Relaxed structures from a DFT study of B on Ge's site at the 90° Shockley partial in Ge (Fd-3m)

They can include metastable forms and reference structures, such as a clean host or a free molecule. Learned potentials proposed many of the starting structures, and made any amorphous part.

The defect in the dipole's cell (BGe575, charge -1), relaxed in r2SCAN:
576
Lattice="19.6782 -19.7375 0.0104 21.9969 19.7375 -0.0297 0 0 16.0607" pbc="T T T"
Ge 20.504 -16.854 0.015
Ge 22.785 -16.015 0.013
Ge 15.735 -13.566 0.011
Ge 22.697 -13.556 0.009
Ge 18.054 -12.736 0.013
Ge 24.975 -12.687 0.006
Ge 11.008 -10.301 0.015
Ge 18.025 -10.268 0.009
Ge 24.952 -10.245 0.002
Ge 20.348 -9.447 0.006
Ge 20.382 -6.984 0.008
Ge 15.734 -6.157 0.003
Ge 22.708 -6.161 0.001
Ge 29.586 -6.18 0.006
Ge 8.611 -6.145 0.009
Ge 8.527 -3.667 -0.002
Ge 15.839 -3.686 0.004
Ge 3.823 -2.877 0.02
Ge 18.214 -2.878 0.003
Ge 18.526 -0.425 0.01
Ge 1.125 0.415 0.03
Ge 20.862 0.416 -0.011
Ge 35.522 2.814 0
Ge 7.673 2.923 -0.006
Ge 21.155 2.869 0.002
Ge 14.357 3.026 0.016
Ge 30.622 3.567 0.03
Ge 23.504 3.697 -0.001
Ge 37.824 3.704 -0.006
Ge 16.662 3.768 0.003
Ge 30.65 6.074 0.01
Ge 16.719 6.204 0.005
Ge 23.61 6.159 -0.001
Ge 32.997 6.928 -0.012
Ge 19.026 7.007 -0.001
Ge 25.953 6.967 0.001
Ge 25.982 9.438 -0.002
Ge 19.044 9.456 0.001
Ge 14.452 10.261 0.021
Ge 21.348 10.281 -0.007
Ge 28.315 10.256 0.009
Ge 21.31 12.739 -0.011
Ge 28.288 12.736 -0.005
Ge 16.71 13.51 -0.019
Ge 23.616 13.562 -0.011
Ge 23.516 16.024 -0.014
Ge 18.864 16.831 -0.027
Ge 31.908 -3.004 0.142
Ge 3.492 -0.412 0.081
Ge 7.95 0.453 0.072
Ge 14.424 12.691 0.052
Ge 13.927 0.647 0.275
Ge 32.475 -0.662 0.671
Ge 11.606 0.654 1.304
Ge 34.784 -0.635 1.719
Ge 11.042 3.007 1.84
Ge 12.199 -6.082 1.943
Ge 12.237 -3.575 1.876
Ge 24.349 0.398 1.935
Ge 8.716 7.074 1.937
Ge 17.044 -16.856 2.02
Ge 19.338 -16.015 2.023
Ge 19.235 -13.556 2.018
Ge 26.125 -13.523 1.998
Ge 14.504 -12.797 2.018
Ge 21.538 -12.729 2.015
Ge 14.504 -10.299 2.01
Ge 21.506 -10.272 2.011
Ge 28.376 -10.241 1.98
Ge 16.843 -9.462 2.019
Ge 30.688 -9.484 2
Ge 9.838 -9.441 2.025
Ge 23.809 -9.436 2.012
Ge 30.676 -7.067 2.005
Ge 16.88 -6.981 2.022
Ge 23.841 -6.984 2.01
Ge 9.844 -6.929 2.012
Ge 19.227 -6.169 2.017
Ge 26.152 -6.169 1.999
Ge 5.028 -3.689 2.034
Ge 19.346 -3.701 2.017
Ge 26.246 -3.716 2.003
Ge 35.209 -3.024 2.006
Ge 21.703 -2.878 2
Ge 28.561 -2.925 2.007
Ge 7.352 -2.826 2.044
Ge 14.684 -2.812 1.99
Ge 28.807 -0.463 1.955
Ge 21.977 -0.422 1.989
Ge 17.497 0.425 2.04
Ge 39.361 0.417 1.984
Ge 4.264 2.888 2.014
Ge 17.72 2.882 2.016
Ge 24.663 2.851 1.993
Ge 34.17 3.525 1.998
Ge 27.062 3.624 1.983
Ge 20.043 3.704 2.012
Ge 6.508 3.772 1.98
Ge 13.269 3.912 1.993
Ge 34.16 6.047 1.992
Ge 27.132 6.11 1.994
Ge 20.145 6.162 2.008
Ge 13.292 6.32 2.003
Ge 29.493 6.911 2.035
Ge 15.606 7.039 2.013
Ge 22.467 6.991 2.006
Ge 29.508 9.418 2.013
Ge 15.605 9.465 2.023
Ge 22.497 9.454 2.005
Ge 17.898 10.284 2.006
Ge 24.821 10.274 2.004
Ge 17.857 12.728 2.003
Ge 24.792 12.743 2.001
Ge 20.145 13.555 1.998
Ge 27.113 13.578 2.003
Ge 20.032 16.006 1.983
Ge 22.314 16.845 1.987
Ge 22.011 19.309 2
Ge 32.967 -6.282 2.102
Ge 15.18 -0.379 2.087
Ge 4.667 0.436 2.088
Ge 31.71 2.75 2.109
Ge 32.944 -3.86 2.156
Ge 7.083 -0.353 2.196
Ge 31.102 0.34 2.41
Ge 11.741 -0.352 3.608
Ge 35.752 0.347 3.823
Ge 11.131 -2.762 3.91
Ge 38.168 -0.439 3.934
Ge 27.672 0.365 3.941
Ge 9.886 3.86 3.862
Ge 9.871 6.283 3.921
Ge 20.512 -16.851 4.03
Ge 22.79 -16.008 4.031
Ge 15.727 -13.585 4.02
Ge 22.691 -13.557 4.023
Ge 18.048 -12.75 4.023
Ge 24.978 -12.724 4.017
Ge 11.007 -10.307 4.027
Ge 18.024 -10.282 4.021
Ge 24.941 -10.28 4.015
Ge 20.346 -9.458 4.02
Ge 27.233 -9.461 3.998
Ge 13.336 -9.429 4.009
Ge 20.383 -6.996 4.019
Ge 27.235 -7.034 4.01
Ge 13.354 -6.923 3.986
Ge 29.545 -6.304 4.014
Ge 22.705 -6.166 4.017
Ge 8.681 -6.057 4.03
Ge 15.717 -6.129 4.027
Ge 29.565 -3.9 4.029
Ge 36.323 -3.773 4.042
Ge 22.814 -3.709 4.014
Ge 15.801 -3.646 4.035
Ge 8.668 -3.534 4.023
Ge 3.789 -2.889 4.03
Ge 18.203 -2.864 4.03
Ge 25.137 -2.888 4.01
Ge 3.472 -0.423 4.036
Ge 25.355 -0.431 3.986
Ge 1.145 0.423 4.01
Ge 20.884 0.412 4.035
Ge 28.167 2.798 4.037
Ge 35.485 2.819 3.979
Ge 14.289 2.922 3.982
Ge 21.17 2.868 4.015
Ge 7.621 3.02 4.014
Ge 16.606 3.715 4.018
Ge 23.522 3.691 4.004
Ge 37.807 3.682 3.988
Ge 16.694 6.168 4.02
Ge 23.624 6.159 4.007
Ge 32.998 6.919 4.011
Ge 19.006 6.986 4.012
Ge 25.973 6.963 4.004
Ge 12.158 7.08 4.014
Ge 19.03 9.438 4.011
Ge 26.003 9.447 4.005
Ge 12.148 9.498 4.021
Ge 14.463 10.247 4.041
Ge 21.335 10.27 4.011
Ge 28.34 10.288 4.012
Ge 21.299 12.728 4.008
Ge 28.336 12.788 4.004
Ge 16.713 13.523 4.024
Ge 23.603 13.552 4.005
Ge 23.488 16.01 3.998
Ge 18.89 16.845 3.997
Ge 18.509 -0.409 4.087
Ge 14.034 0.457 4.064
Ge 30.611 3.564 4.147
Ge 30.645 6.071 4.079
Ge 14.443 12.668 4.076
Ge 31.796 -3.011 4.181
Ge 8.049 0.631 4.301
Ge 31.234 -0.659 4.719
Ge 10.359 0.645 5.343
Ge 28.918 -0.657 5.76
Ge 39.345 0.407 5.941
Ge 10.92 2.988 5.871
Ge 17.016 -16.865 6.032
Ge 19.319 -16.028 6.036
Ge 19.224 -13.567 6.035
Ge 26.123 -13.507 6.04
Ge 14.552 -12.743 6.028
Ge 21.529 -12.74 6.033
Ge 14.529 -10.264 6.014
Ge 21.495 -10.283 6.031
Ge 28.383 -10.251 6.003
Ge 23.799 -9.455 6.024
Ge 30.682 -9.452 6.039
Ge 9.837 -9.447 6.037
Ge 16.862 -9.445 6.026
Ge 16.896 -6.975 6.023
Ge 23.823 -7.007 6.027
Ge 30.674 -7.034 6.049
Ge 9.843 -6.94 6.034
Ge 19.239 -6.166 6.026
Ge 26.129 -6.204 6.024
Ge 12.192 -6.09 6.01
Ge 26.192 -3.768 6.027
Ge 5.01 -3.711 6.026
Ge 19.361 -3.704 6.029
Ge 12.224 -3.586 5.984
Ge 28.496 -3.033 6.046
Ge 21.716 -2.877 6.034
Ge 35.158 -2.925 6.03
Ge 7.313 -2.822 6.019
Ge 34.887 -0.456 5.95
Ge 21.997 -0.424 6.038
Ge 24.334 0.413 6.022
Ge 4.27 2.901 6.028
Ge 17.706 2.875 6.028
Ge 24.641 2.866 6.025
Ge 20.039 3.697 6.018
Ge 27.02 3.659 6.033
Ge 34.312 3.659 6.026
Ge 6.52 3.796 6.043
Ge 13.229 3.757 6.002
Ge 27.115 6.135 6.027
Ge 34.23 6.136 6.014
Ge 13.259 6.206 6.014
Ge 20.142 6.159 6.019
Ge 15.571 6.994 6.03
Ge 22.468 6.981 6.015
Ge 8.731 7.054 5.957
Ge 15.588 9.433 6.048
Ge 22.496 9.444 6.015
Ge 29.497 9.444 6.029
Ge 17.89 10.25 6.022
Ge 24.82 10.26 6.012
Ge 17.862 12.693 6.019
Ge 24.786 12.73 6.009
Ge 20.141 13.556 6.014
Ge 27.105 13.559 6.01
Ge 20.04 16.014 6.015
Ge 22.325 16.85 6.011
Ge 22.033 19.318 5.981
Ge 32.975 -6.268 6.089
Ge 32.941 -3.847 6.146
Ge 14.638 -2.811 6.066
Ge 6.802 -0.383 6.129
Ge 4.498 0.433 6.067
Ge 17.325 0.43 6.095
Ge 31.99 2.79 6.138
Ge 29.467 6.953 6.054
Ge 14.897 -0.341 6.202
Ge 32.608 0.377 6.436
Ge 10.229 -0.387 7.621
Ge 10.851 -2.801 7.915
Ge 27.975 0.291 7.893
Ge 36.035 0.377 7.924
Ge 9.889 3.85 7.913
Ge 20.504 -16.854 8.045
Ge 22.785 -16.015 8.044
Ge 15.736 -13.565 8.043
Ge 22.697 -13.556 8.04
Ge 18.054 -12.735 8.044
Ge 24.975 -12.687 8.038
Ge 11.008 -10.3 8.046
Ge 18.025 -10.267 8.041
Ge 24.952 -10.245 8.035
Ge 13.345 -9.455 8.024
Ge 20.348 -9.447 8.039
Ge 27.252 -9.422 8.012
Ge 13.379 -6.966 8.001
Ge 20.383 -6.983 8.04
Ge 27.277 -6.982 8.036
Ge 15.734 -6.157 8.032
Ge 22.709 -6.161 8.039
Ge 8.611 -6.145 8.039
Ge 36.288 -3.793 8.03
Ge 8.527 -3.667 8.027
Ge 15.839 -3.686 8.032
Ge 18.214 -2.878 8.032
Ge 18.526 -0.425 8.04
Ge 25.538 -0.442 7.967
Ge 38.338 -0.437 7.986
Ge 20.862 0.416 8.021
Ge 28.219 2.772 8.005
Ge 35.524 2.816 8.035
Ge 7.673 2.923 8.026
Ge 21.154 2.869 8.031
Ge 14.357 3.026 8.047
Ge 23.504 3.697 8.031
Ge 37.825 3.705 8.026
Ge 16.661 3.767 8.033
Ge 30.651 6.076 8.045
Ge 16.719 6.204 8.037
Ge 23.61 6.159 8.029
Ge 9.864 6.273 7.968
Ge 32.998 6.93 8.02
Ge 19.026 7.007 8.029
Ge 25.953 6.967 8.031
Ge 12.156 7.066 8.018
Ge 25.982 9.438 8.027
Ge 12.143 9.493 8.038
Ge 19.044 9.456 8.032
Ge 21.348 10.281 8.023
Ge 28.315 10.256 8.039
Ge 21.31 12.739 8.021
Ge 28.288 12.736 8.025
Ge 16.71 13.51 8.017
Ge 23.616 13.562 8.019
Ge 23.517 16.024 8.017
Ge 18.868 16.832 8.023
Ge 29.587 -6.184 8.058
Ge 22.842 -3.7 8.05
Ge 29.595 -3.741 8.14
Ge 3.823 -2.877 8.05
Ge 25.189 -2.887 8.058
Ge 3.492 -0.412 8.112
Ge 1.125 0.415 8.061
Ge 7.95 0.453 8.102
Ge 30.624 3.57 8.074
Ge 14.453 10.261 8.055
Ge 14.424 12.691 8.092
Ge 31.914 -3.001 8.193
Ge 13.926 0.647 8.305
Ge 32.476 -0.655 8.713
Ge 11.605 0.653 9.335
Ge 34.785 -0.633 9.751
Ge 12.235 -3.576 9.905
Ge 11.043 3.006 9.871
Ge 19.237 -13.555 10.049
Ge 26.127 -13.517 10.031
Ge 14.504 -12.796 10.049
Ge 21.539 -12.727 10.046
Ge 14.503 -10.299 10.041
Ge 21.509 -10.271 10.044
Ge 28.379 -10.234 10.018
Ge 16.842 -9.462 10.05
Ge 23.811 -9.432 10.045
Ge 23.844 -6.984 10.044
Ge 9.844 -6.928 10.042
Ge 19.224 -6.169 10.048
Ge 26.151 -6.163 10.05
Ge 12.198 -6.082 9.973
Ge 21.687 -2.877 10.042
Ge 14.682 -2.814 10.018
Ge 28.832 -0.555 10.03
Ge 21.974 -0.421 10.021
Ge 24.349 0.398 9.972
Ge 39.364 0.419 10.016
Ge 4.266 2.891 10.045
Ge 17.72 2.882 10.046
Ge 24.661 2.852 10.026
Ge 34.169 3.525 10.031
Ge 27.057 3.635 10.022
Ge 20.043 3.705 10.041
Ge 6.509 3.776 10.011
Ge 13.271 3.907 10.028
Ge 34.16 6.047 10.023
Ge 27.13 6.118 10.027
Ge 20.145 6.163 10.037
Ge 13.295 6.313 10.042
Ge 15.607 7.04 10.045
Ge 22.466 6.992 10.035
Ge 8.717 7.081 9.97
Ge 29.507 9.42 10.044
Ge 22.497 9.455 10.034
Ge 17.9 10.283 10.039
Ge 24.82 10.276 10.032
Ge 17.857 12.727 10.038
Ge 24.793 12.744 10.03
Ge 20.146 13.555 10.031
Ge 27.113 13.579 10.033
Ge 20.042 16.006 10.022
Ge 22.322 16.847 10.022
Ge 22.014 19.311 10.033
Ge 17.047 -16.854 10.052
Ge 19.34 -16.013 10.054
Ge 9.838 -9.44 10.055
Ge 30.674 -9.434 10.057
Ge 16.878 -6.981 10.052
Ge 30.645 -7.004 10.101
Ge 32.954 -6.271 10.127
Ge 5.03 -3.689 10.064
Ge 19.336 -3.701 10.051
Ge 26.314 -3.717 10.071
Ge 35.167 -3.025 10.063
Ge 7.353 -2.826 10.073
Ge 15.179 -0.381 10.115
Ge 4.668 0.437 10.118
Ge 17.495 0.425 10.069
Ge 31.713 2.739 10.146
Ge 29.491 6.914 10.068
Ge 15.606 9.467 10.058
Ge 32.887 -3.852 10.243
Ge 7.083 -0.353 10.227
Ge 28.681 -3.048 10.32
Ge 31.102 0.328 10.462
Ge 11.742 -0.354 11.639
Ge 11.131 -2.763 11.94
Ge 35.752 0.35 11.853
Ge 9.887 3.86 11.892
Ge 24.99 -12.702 12.047
Ge 24.965 -10.251 12.046
Ge 13.334 -9.43 12.039
Ge 27.26 -9.41 12.029
Ge 20.381 -6.996 12.049
Ge 27.306 -6.973 12.042
Ge 13.352 -6.924 12.016
Ge 22.7 -6.166 12.048
Ge 29.547 -5.98 12.048
Ge 22.812 -3.709 12.044
Ge 25.137 -2.901 12.04
Ge 25.361 -0.441 12.015
Ge 38.167 -0.437 11.964
Ge 1.148 0.428 12.041
Ge 27.677 0.361 11.964
Ge 35.487 2.82 12.01
Ge 14.292 2.915 12.012
Ge 21.167 2.87 12.045
Ge 7.622 3.021 12.045
Ge 16.607 3.714 12.048
Ge 23.517 3.694 12.033
Ge 37.808 3.684 12.019
Ge 23.622 6.162 12.036
Ge 9.872 6.284 11.952
Ge 32.997 6.918 12.041
Ge 19.007 6.984 12.043
Ge 25.969 6.973 12.032
Ge 12.156 7.086 12.045
Ge 19.033 9.436 12.041
Ge 26.001 9.454 12.034
Ge 21.337 10.269 12.042
Ge 28.34 10.291 12.043
Ge 21.301 12.727 12.038
Ge 28.337 12.789 12.035
Ge 23.604 13.552 12.035
Ge 23.497 16.01 12.029
Ge 18.888 16.847 12.027
Ge 20.517 -16.845 12.061
Ge 22.796 -15.999 12.062
Ge 15.727 -13.585 12.051
Ge 22.701 -13.545 12.054
Ge 18.048 -12.749 12.053
Ge 11.006 -10.308 12.058
Ge 18.023 -10.282 12.052
Ge 20.345 -9.458 12.05
Ge 8.682 -6.057 12.061
Ge 15.715 -6.129 12.058
B 29.57 -3.887 12.071
Ge 36.32 -3.772 12.072
Ge 15.793 -3.646 12.065
Ge 8.669 -3.534 12.054
Ge 3.795 -2.887 12.061
Ge 18.191 -2.863 12.06
Ge 3.474 -0.422 12.067
Ge 18.506 -0.409 12.117
Ge 20.879 0.414 12.064
Ge 14.036 0.451 12.094
Ge 28.164 2.794 12.065
Ge 30.644 6.069 12.109
Ge 16.696 6.168 12.05
Ge 12.145 9.506 12.052
Ge 14.46 10.256 12.071
Ge 14.432 12.678 12.105
Ge 16.706 13.523 12.054
Ge 31.519 -3.136 12.206
Ge 30.607 3.562 12.174
Ge 8.049 0.631 12.331
Ge 31.217 -0.718 12.743
Ge 10.36 0.644 13.373
Ge 28.605 -3.136 13.798
Ge 28.911 -0.707 13.758
Ge 10.921 2.987 13.9
Ge 14.526 -10.266 14.044
Ge 28.388 -10.245 14.027
Ge 30.67 -9.405 14.045
Ge 30.646 -6.974 14.02
Ge 26.127 -6.199 14.034
Ge 12.192 -6.091 14.04
Ge 26.259 -3.77 14.022
Ge 12.223 -3.586 14.016
Ge 35.113 -2.927 14.031
Ge 34.881 -0.458 13.975
Ge 24.329 0.414 14.041
Ge 39.345 0.409 13.97
Ge 20.039 3.697 14.05
Ge 27.012 3.673 14.049
Ge 13.231 3.752 14.028
Ge 34.227 6.131 14.044
Ge 13.263 6.199 14.036
Ge 22.468 6.981 14.046
Ge 8.733 7.06 13.985
Ge 22.497 9.444 14.046
Ge 17.891 10.249 14.05
Ge 24.82 10.262 14.044
Ge 17.861 12.692 14.045
Ge 24.787 12.73 14.04
Ge 20.141 13.556 14.043
Ge 27.105 13.559 14.041
Ge 20.047 16.014 14.038
Ge 22.33 16.851 14.038
Ge 22.034 19.32 14.011
Ge 17.017 -16.864 14.062
Ge 19.32 -16.027 14.066
Ge 19.225 -13.567 14.064
Ge 26.126 -13.502 14.068
Ge 14.549 -12.746 14.058
Ge 21.53 -12.739 14.062
Ge 21.497 -10.282 14.06
Ge 23.8 -9.452 14.051
Ge 9.837 -9.447 14.067
Ge 16.86 -9.447 14.056
Ge 16.893 -6.976 14.054
Ge 23.825 -7.007 14.054
Ge 9.844 -6.94 14.065
Ge 32.962 -6.26 14.122
Ge 19.236 -6.167 14.056
Ge 32.88 -3.84 14.118
Ge 5.012 -3.711 14.058
Ge 19.35 -3.705 14.056
Ge 21.7 -2.876 14.053
Ge 7.315 -2.822 14.05
Ge 14.636 -2.812 14.099
Ge 21.992 -0.423 14.064
Ge 4.5 0.435 14.098
Ge 17.325 0.43 14.126
Ge 4.272 2.904 14.058
Ge 17.706 2.875 14.059
Ge 24.638 2.868 14.051
Ge 34.306 3.652 14.053
Ge 6.521 3.8 14.072
Ge 27.112 6.145 14.052
Ge 20.142 6.159 14.05
Ge 15.572 6.995 14.058
Ge 29.466 6.955 14.082
Ge 15.588 9.435 14.073
Ge 29.497 9.445 14.059
Ge 6.803 -0.382 14.16
Ge 14.897 -0.343 14.234
Ge 31.986 2.771 14.157
Ge 32.592 0.35 14.444
Ge 10.229 -0.386 15.651
Ge 10.851 -2.8 15.947
Ge 27.957 0.302 15.861
Ge 36.03 0.375 15.949
Ge 9.889 3.85 15.941
Ge 27.252 -9.422 16.036
Ge 13.379 -6.966 16.032
Ge 27.276 -6.982 16.046
Ge 36.283 -3.794 16.02
Ge 29.59 -3.736 16.002
Ge 25.188 -2.888 16.028
Ge 25.53 -0.441 15.986
Ge 38.334 -0.437 16.012
Ge 28.214 2.779 16.005
Ge 9.864 6.273 15.994
Ge 12.157 7.064 16.03
Ge 12.144 9.492 16.028
Ge 13.344 -9.456 16.055
Ge 22.842 -3.701 16.052
